Relaxed structures from a DFT study of pyrrole adsorbed on bare C54-TiSi2(001)

They can include metastable forms and reference structures, such as a clean host or a free molecule. Learned potentials proposed many of the starting structures, and made any amorphous part.

A slab (4 C, 5 H, 1 N, 64 Si and 32 Ti atoms), relaxed in r2SCAN+rVV10 with the first 48 atoms held:
106
Lattice="12.5473 0 0 -1.763 12.492 0 0 0 27" pbc="T T F"
Si 4.962 0.254 5
Ti 2.242 0.781 5
Si 12.07 1.307 5
Si 9.447 1.816 5
Ti 6.727 2.342 5
Si 4.008 2.869 5
Si 1.384 3.377 5
Ti 11.212 3.904 5
Si 8.493 4.43 5
Si 5.869 4.939 5
Ti 3.15 5.465 5
Si 0.43 5.992 5
Si 10.354 6.5 5
Ti 7.635 7.027 5
Si 4.915 7.553 5
Si 2.292 8.062 5
Ti -0.428 8.588 5
Si 9.4 9.115 5
Si 6.776 9.623 5
Ti 4.057 10.15 5
Si 1.337 10.676 5
Si -1.286 11.184 5
Ti 8.542 11.711 5
Si 5.822 12.238 5
Ti 0 0 7.127
Si 9.828 0.527 7.127
Si 7.204 1.035 7.127
Ti 4.485 1.562 7.127
Si 1.765 2.088 7.127
Si 11.689 2.596 7.127
Ti 8.97 3.123 7.127
Si 6.25 3.65 7.127
Si 3.627 4.158 7.127
Ti 0.907 4.684 7.127
Si 10.735 5.211 7.127
Si 8.112 5.719 7.127
Ti 5.392 6.246 7.127
Si 2.673 6.773 7.127
Si 0.049 7.281 7.127
Ti 9.877 7.808 7.127
Si 7.157 8.334 7.127
Si 4.534 8.842 7.127
Ti 1.815 9.369 7.127
Si -0.905 9.896 7.127
Si 9.019 10.404 7.127
Ti 6.299 10.931 7.127
Si 3.58 11.457 7.127
Si 0.956 11.965 7.127
Ti 6.27 0.001 9.238
Ti 2.683 3.114 9.243
Ti -0.876 6.253 9.24
Ti 8.089 9.372 9.236
Si 3.532 0.576 9.289
Si 0.896 1.061 9.257
Si 8.023 2.102 9.279
Si 5.423 2.569 9.312
Si -0.046 3.708 9.28
Si 9.888 4.195 9.276
Si 4.472 5.165 9.278
Si 1.863 5.661 9.287
Si 8.932 6.819 9.285
Si 6.323 7.266 9.282
Ti 3.622 7.799 9.344
Si 0.919 8.299 9.256
Si 10.828 8.792 9.288
Si 5.355 9.943 9.284
Si 2.72 10.44 9.259
Ti 0.026 10.928 9.333
Si 9.881 11.416 9.257
Si 7.242 11.918 9.286
Ti 10.738 1.573 9.354
Ti 7.184 4.688 9.42
Si 11.278 0.031 11.377
Ti 8.603 0.756 11.369
Si 5.915 1.214 11.43
Ti 0.311 2.369 11.371
Si 10.126 3.064 11.416
Si 2.187 4.304 11.442
Si -0.396 5.048 11.436
Ti 9.468 5.572 11.404
Si 4.287 6.341 11.385
Ti 1.494 6.987 11.38
Si 8.442 8.156 11.432
Ti 5.769 8.626 11.37
Si 3.077 9.318 11.375
Si 0.549 9.411 11.379
Ti 10.404 10.087 11.387
Si 4.969 11.297 11.445
Ti 2.195 11.763 11.389
Si -0.507 12.437 11.381
Si 3.029 1.88 11.455
Ti 4.851 3.815 11.501
Si 11.344 7.456 11.471
Si 7.644 10.555 11.455
Si 7.637 3.226 11.569
Si 6.799 6.178 11.586
C 7.136 3.922 13.327
C 7.302 5.438 13.397
N 5.653 3.792 13.591
H 8.321 5.748 13.689
H 5.417 2.889 13.99
H 7.682 3.42 14.142
C 5.322 4.903 14.446
C 6.261 5.851 14.379
H 6.201 6.822 14.849
H 4.361 4.915 14.939

A slab (4 C, 5 H, 1 N, 64 Si and 32 Ti atoms), relaxed in rev-vdW-DF2 with the first 48 atoms held:
106
Lattice="12.6175 0 0 -1.7729 12.5619 0 0 0 27.1512" pbc="T T F"
Si 4.99 0.255 5.028
Ti 2.255 0.785 5.028
Si 12.138 1.314 5.028
Si 9.5 1.826 5.028
Ti 6.765 2.355 5.028
Si 4.03 2.885 5.028
Si 1.392 3.396 5.028
Ti 11.275 3.926 5.028
Si 8.541 4.455 5.028
Si 5.902 4.967 5.028
Ti 3.168 5.496 5.028
Si 0.432 6.026 5.028
Si 10.412 6.536 5.028
Ti 7.678 7.066 5.028
Si 4.942 7.595 5.028
Si 2.305 8.107 5.028
Ti -0.43 8.636 5.028
Si 9.453 9.166 5.028
Si 6.814 9.677 5.028
Ti 4.08 10.207 5.028
Si 1.344 10.736 5.028
Si -1.293 11.247 5.028
Ti 8.59 11.777 5.028
Si 5.855 12.306 5.028
Ti 0 0 7.167
Si 9.883 0.53 7.167
Si 7.244 1.041 7.167
Ti 4.51 1.571 7.167
Si 1.775 2.1 7.167
Si 11.755 2.611 7.167
Ti 9.02 3.141 7.167
Si 6.285 3.67 7.167
Si 3.647 4.181 7.167
Ti 0.912 4.71 7.167
Si 10.795 5.24 7.167
Si 8.157 5.751 7.167
Ti 5.422 6.281 7.167
Si 2.688 6.811 7.167
Si 0.049 7.322 7.167
Ti 9.932 7.852 7.167
Si 7.197 8.381 7.167
Si 4.559 8.892 7.167
Ti 1.825 9.421 7.167
Si -0.91 9.951 7.167
Si 9.069 10.462 7.167
Ti 6.334 10.992 7.167
Si 3.6 11.521 7.167
Si 0.961 12.032 7.167
Si 3.565 0.571 9.336
Si 0.9 1.06 9.309
Si 8.078 2.111 9.322
Ti 2.698 3.131 9.3
Si -0.038 3.721 9.329
Si 9.941 4.205 9.328
Si 4.502 5.207 9.334
Si 1.866 5.703 9.335
Ti -0.881 6.288 9.297
Si 8.991 6.853 9.333
Si 6.35 7.306 9.327
Si 0.925 8.355 9.309
Si 10.878 8.85 9.337
Ti 8.134 9.426 9.291
Si 5.392 9.993 9.33
Si 2.733 10.489 9.312
Si 9.939 11.489 9.31
Si 7.277 11.989 9.333
Ti 4.534 12.56 9.293
Ti 10.801 1.582 9.397
Si 5.444 2.586 9.36
Ti 3.64 7.842 9.386
Ti 0.026 10.99 9.376
Ti 7.224 4.713 9.471
Si 11.336 0.064 11.441
Ti 8.639 0.765 11.42
Ti 0.345 2.382 11.426
Ti 9.528 5.586 11.45
Ti 1.475 7.036 11.435
Ti 5.814 8.666 11.42
Si 3.107 9.341 11.44
Si 0.542 9.492 11.444
Ti 10.448 10.16 11.444
Ti 2.224 11.816 11.443
Si -0.493 12.486 11.446
Si 5.94 1.239 11.485
Si 3.096 1.863 11.504
Si 10.197 3.054 11.485
Ti 4.881 3.849 11.548
Si 2.208 4.373 11.491
Si -0.396 5.046 11.49
Si 4.287 6.398 11.459
Si 11.357 7.531 11.517
Si 8.508 8.178 11.484
Si 7.671 10.632 11.515
Si 5.012 11.343 11.508
Si 7.681 3.264 11.629
Si 6.834 6.188 11.643
C 7.173 3.948 13.399
C 7.334 5.467 13.472
N 5.685 3.813 13.649
H 8.358 5.787 13.762
H 5.441 2.9 14.044
H 7.722 3.437 14.218
C 6.28 5.883 14.443
C 5.337 4.928 14.501
H 6.213 6.862 14.912
H 4.363 4.939 14.986

A slab (4 C, 5 H, 1 N, 64 Si and 32 Ti atoms), relaxed in vdW-DF2 with the first 48 atoms held:
106
Lattice="12.8861 0 0 -1.8106 12.8293 0 0 0 27.729" pbc="T T F"
Si 5.096 0.261 5.135
Ti 2.303 0.802 5.135
Si 12.396 1.342 5.135
Si 9.702 1.865 5.135
Ti 6.909 2.405 5.135
Si 4.116 2.946 5.135
Si 1.421 3.468 5.135
Ti 11.515 4.009 5.135
Si 8.722 4.55 5.135
Si 6.028 5.072 5.135
Ti 3.235 5.613 5.135
Si 0.442 6.154 5.135
Si 10.634 6.676 5.135
Ti 7.841 7.217 5.135
Si 5.048 7.757 5.135
Si 2.354 8.28 5.135
Ti -0.44 8.82 5.135
Si 9.654 9.361 5.135
Si 6.959 9.883 5.135
Ti 4.166 10.424 5.135
Si 1.373 10.964 5.135
Si -1.321 11.486 5.135
Ti 8.773 12.027 5.135
Si 5.979 12.568 5.135
Ti 0 0 7.319
Si 10.093 0.541 7.319
Si 7.399 1.063 7.319
Ti 4.606 1.604 7.319
Si 1.813 2.144 7.319
Si 12.005 2.666 7.319
Ti 9.212 3.207 7.319
Si 6.419 3.749 7.319
Si 3.725 4.27 7.319
Ti 0.931 4.811 7.319
Si 11.025 5.352 7.319
Si 8.331 5.873 7.319
Ti 5.538 6.415 7.319
Si 2.745 6.956 7.319
Si 0.05 7.478 7.319
Ti 10.144 8.019 7.319
Si 7.35 8.559 7.319
Si 4.656 9.081 7.319
Ti 1.864 9.622 7.319
Si -0.929 10.163 7.319
Si 9.262 10.685 7.319
Ti 6.469 11.226 7.319
Si 3.677 11.766 7.319
Si 0.982 12.288 7.319
Ti 2.759 3.191 9.449
Si 0.931 1.008 9.484
Si 8.215 2.154 9.515
Si 5.582 2.69 9.507
Si -0.026 3.791 9.468
Si 10.158 4.277 9.504
Si 4.596 5.299 9.485
Si 9.2 6.981 9.476
Si 6.523 7.47 9.466
Si 1.078 8.468 9.483
Si 10.975 9.109 9.451
Ti 8.289 9.629 9.532
Si 5.494 10.226 9.475
Ti 0.034 11.215 9.521
Si 10.091 11.789 9.496
Si 7.426 12.24 9.525
Ti 6.432 0 9.562
Si 3.687 0.624 9.569
Ti 11.038 1.612 9.592
Si 1.956 5.783 9.556
Ti -0.894 6.444 9.584
Ti 3.75 7.979 9.597
Si 2.755 10.654 9.592
Ti 7.391 4.843 9.723
Si -0.381 8.913 11.351
Ti 0.384 2.367 11.549
Ti 5.897 8.812 11.545
Ti 8.828 0.829 11.614
Ti 9.752 5.737 11.552
Si 4.833 6.446 11.624
Ti 10.44 10.379 11.613
Si -0.367 12.721 11.644
Si 11.801 0.093 11.713
Si 10.473 3.181 11.725
Ti 4.954 3.884 11.722
Si -0.208 4.883 11.681
Ti 1.526 7.116 11.677
Ti 2.385 12.13 11.669
Si 3.08 1.964 11.771
Si 2.306 4.406 11.769
Si 2.976 9.479 11.766
Si 7.607 10.947 11.785
Si 5.047 11.236 11.768
Si 8.067 3.48 11.991
Si 8.491 8.706 12.142
Si 6.326 0.651 12.203
Si 7.257 6.521 12.215
Si 11.905 6.918 12.6
N 5.829 3.718 13.829
C 7.337 4.049 13.752
C 7.322 5.588 14.012
H 5.687 2.762 14.156
H 8.242 5.925 14.498
H 7.833 3.527 14.583
C 5.274 4.719 14.741
C 6.096 5.77 14.863
H 4.276 4.571 15.126
H 5.869 6.671 15.415

A slab (4 C, 5 H, 1 N, 64 Si and 32 Ti atoms), relaxed in optB88-vdW with the first 48 atoms held:
106
Lattice="12.6778 0 0 -1.7814 12.6219 0 0 0 27.2808" pbc="T T F"
Si 5.014 0.257 5.052
Ti 2.265 0.789 5.052
Si 12.195 1.321 5.052
Si 9.545 1.835 5.052
Ti 6.797 2.366 5.052
Si 4.05 2.899 5.052
Si 1.398 3.412 5.052
Ti 11.329 3.945 5.052
Si 8.581 4.476 5.052
Si 5.93 4.99 5.052
Ti 3.183 5.522 5.052
Si 0.434 6.054 5.052
Si 10.462 6.568 5.052
Ti 7.714 7.1 5.052
Si 4.966 7.632 5.052
Si 2.316 8.146 5.052
Ti -0.433 8.677 5.052
Si 9.498 9.21 5.052
Si 6.847 9.723 5.052
Ti 4.099 10.256 5.052
Si 1.351 10.787 5.052
Si -1.299 11.3 5.052
Ti 8.631 11.833 5.052
Si 5.883 12.365 5.052
Ti 0 0 7.201
Si 9.93 0.532 7.201
Si 7.279 1.046 7.201
Ti 4.532 1.578 7.201
Si 1.783 2.11 7.201
Si 11.811 2.623 7.201
Ti 9.063 3.156 7.201
Si 6.315 3.688 7.201
Si 3.665 4.201 7.201
Ti 0.916 4.733 7.201
Si 10.847 5.265 7.201
Si 8.196 5.779 7.201
Ti 5.448 6.311 7.201
Si 2.701 6.843 7.201
Si 0.049 7.357 7.201
Ti 9.98 7.889 7.201
Si 7.231 8.421 7.201
Si 4.581 8.934 7.201
Ti 1.834 9.466 7.201
Si -0.914 9.999 7.201
Si 9.113 10.512 7.201
Ti 6.364 11.045 7.201
Si 3.617 11.576 7.201
Si 0.966 12.089 7.201
Ti 6.337 0 9.327
Si 0.891 1.065 9.348
Ti 2.709 3.147 9.33
Ti -0.887 6.315 9.33
Si 0.943 8.389 9.347
Ti 8.171 9.47 9.329
Si 3.578 0.589 9.38
Si 8.111 2.131 9.361
Si 5.474 2.594 9.408
Si -0.046 3.752 9.365
Si 9.983 4.233 9.367
Si 4.525 5.221 9.372
Si 1.883 5.712 9.374
Si 9.03 6.894 9.37
Si 6.381 7.336 9.366
Ti 3.662 7.881 9.444
Si 10.931 8.878 9.375
Si 5.414 10.054 9.371
Si 2.739 10.548 9.354
Ti 0.025 11.042 9.425
Si 9.993 11.533 9.351
Si 7.311 12.038 9.376
Ti 10.846 1.588 9.457
Ti 7.258 4.742 9.529
Ti 8.706 0.782 11.449
Ti 0.298 2.392 11.447
Ti 5.813 8.71 11.448
Si 11.412 0.012 11.502
Si 5.999 1.212 11.55
Si 10.21 3.106 11.539
Ti 9.597 5.642 11.471
Si 4.366 6.4 11.498
Ti 1.533 7.062 11.456
Si 3.084 9.425 11.499
Si 0.534 9.492 11.493
Ti 10.502 10.173 11.473
Ti 2.229 11.898 11.475
Si -0.497 12.579 11.497
Si 3.036 1.924 11.592
Ti 4.878 3.842 11.593
Si 2.195 4.338 11.569
Si -0.36 5.101 11.56
Si 11.513 7.48 11.632
Si 8.516 8.244 11.557
Si 7.692 10.662 11.582
Si 5.052 11.419 11.569
Si 7.717 3.284 11.706
Si 6.889 6.252 11.741
C 7.172 3.969 13.472
C 7.286 5.496 13.575
N 5.679 3.783 13.691
H 8.284 5.832 13.907
H 5.459 2.862 14.078
H 7.713 3.469 14.297
C 5.276 4.878 14.545
C 6.188 5.861 14.52
H 4.294 4.851 15.005
H 6.079 6.829 14.999

The free adsorbate (4 C, 5 H and 1 N atoms), relaxed in optB88-vdW:
10
pbc="F F F"
C 0.44 -1.112 -0.039
C 1.182 0.096 -0.159
C 0.29 1.143 -0.058
N -0.963 0.604 0.118
C -0.885 -0.77 0.131
H 0.831 -2.12 -0.074
H 2.25 0.189 -0.303
H 0.438 2.213 -0.097
H -1.814 1.137 0.223
H -1.768 -1.379 0.258

A slab (64 Si and 32 Ti atoms), relaxed in vdW-DF2 with the first 48 atoms held:
96
Lattice="12.8861 0 0 -1.8106 12.8293 0 0 0 27.729" pbc="T T F"
Si 5.096 0.261 5.135
Ti 2.303 0.802 5.135
Si 12.396 1.342 5.135
Si 9.702 1.865 5.135
Ti 6.909 2.405 5.135
Si 4.116 2.946 5.135
Si 1.421 3.468 5.135
Ti 11.515 4.009 5.135
Si 8.722 4.55 5.135
Si 6.028 5.072 5.135
Ti 3.235 5.613 5.135
Si 0.442 6.154 5.135
Si 10.634 6.676 5.135
Ti 7.841 7.217 5.135
Si 5.048 7.757 5.135
Si 2.354 8.28 5.135
Ti -0.44 8.82 5.135
Si 9.654 9.361 5.135
Si 6.959 9.883 5.135
Ti 4.166 10.424 5.135
Si 1.373 10.964 5.135
Si -1.321 11.486 5.135
Ti 8.773 12.027 5.135
Si 5.979 12.568 5.135
Ti 0 0 7.319
Si 10.093 0.541 7.319
Si 7.399 1.063 7.319
Ti 4.606 1.604 7.319
Si 1.813 2.144 7.319
Si 12.005 2.666 7.319
Ti 9.212 3.207 7.319
Si 6.419 3.749 7.319
Si 3.725 4.27 7.319
Ti 0.931 4.811 7.319
Si 11.025 5.352 7.319
Si 8.331 5.873 7.319
Ti 5.538 6.415 7.319
Si 2.745 6.956 7.319
Si 0.05 7.478 7.319
Ti 10.144 8.019 7.319
Si 7.35 8.559 7.319
Si 4.656 9.081 7.319
Ti 1.864 9.622 7.319
Si -0.929 10.163 7.319
Si 9.262 10.685 7.319
Ti 6.469 11.226 7.319
Si 3.677 11.766 7.319
Si 0.982 12.288 7.319
Ti 6.413 0.007 9.536
Si 3.678 0.541 9.459
Si 0.954 1.027 9.528
Si 8.255 2.182 9.529
Si 5.535 2.667 9.455
Ti 2.799 3.201 9.534
Si -0.024 3.793 9.515
Si 10.24 4.221 9.493
Ti 7.397 4.829 9.518
Si 1.916 5.795 9.489
Si 9.338 6.918 9.488
Si 6.378 7.523 9.467
Si 1.025 8.51 9.466
Si 10.951 9.119 9.487
Si 5.487 10.241 9.49
Ti 0.004 11.209 9.518
Si 10.044 11.816 9.494
Si 7.425 12.245 9.517
Ti 11.049 1.603 9.567
Si 4.668 5.361 9.569
Ti -0.881 6.429 9.596
Ti 3.702 8.017 9.587
Ti 8.283 9.608 9.598
Si 2.735 10.674 9.567
Si 7.784 7.062 11.388
Si -0.38 8.975 11.387
Ti 8.728 0.806 11.612
Ti 0.476 2.405 11.611
Ti 5.099 3.87 11.612
Ti 9.818 5.557 11.607
Ti 1.544 7.192 11.616
Ti 5.858 8.843 11.616
Ti 10.473 10.48 11.608
Ti 2.302 12.157 11.612
Si 11.853 0.184 11.729
Si 10.254 3.022 11.725
Si 7.811 3.391 11.684
Si 2.473 4.773 11.738
Si 4.927 11.26 11.74
Si -0.401 12.654 11.683
Si -0.077 4.96 11.753
Si 4.521 6.468 11.772
Si 2.888 9.561 11.768
Si 7.479 11.081 11.757
Si 6.209 0.715 12.161
Si 2.998 2.484 12.155
Si 11.862 6.947 12.556
Si 8.427 9.093 12.554
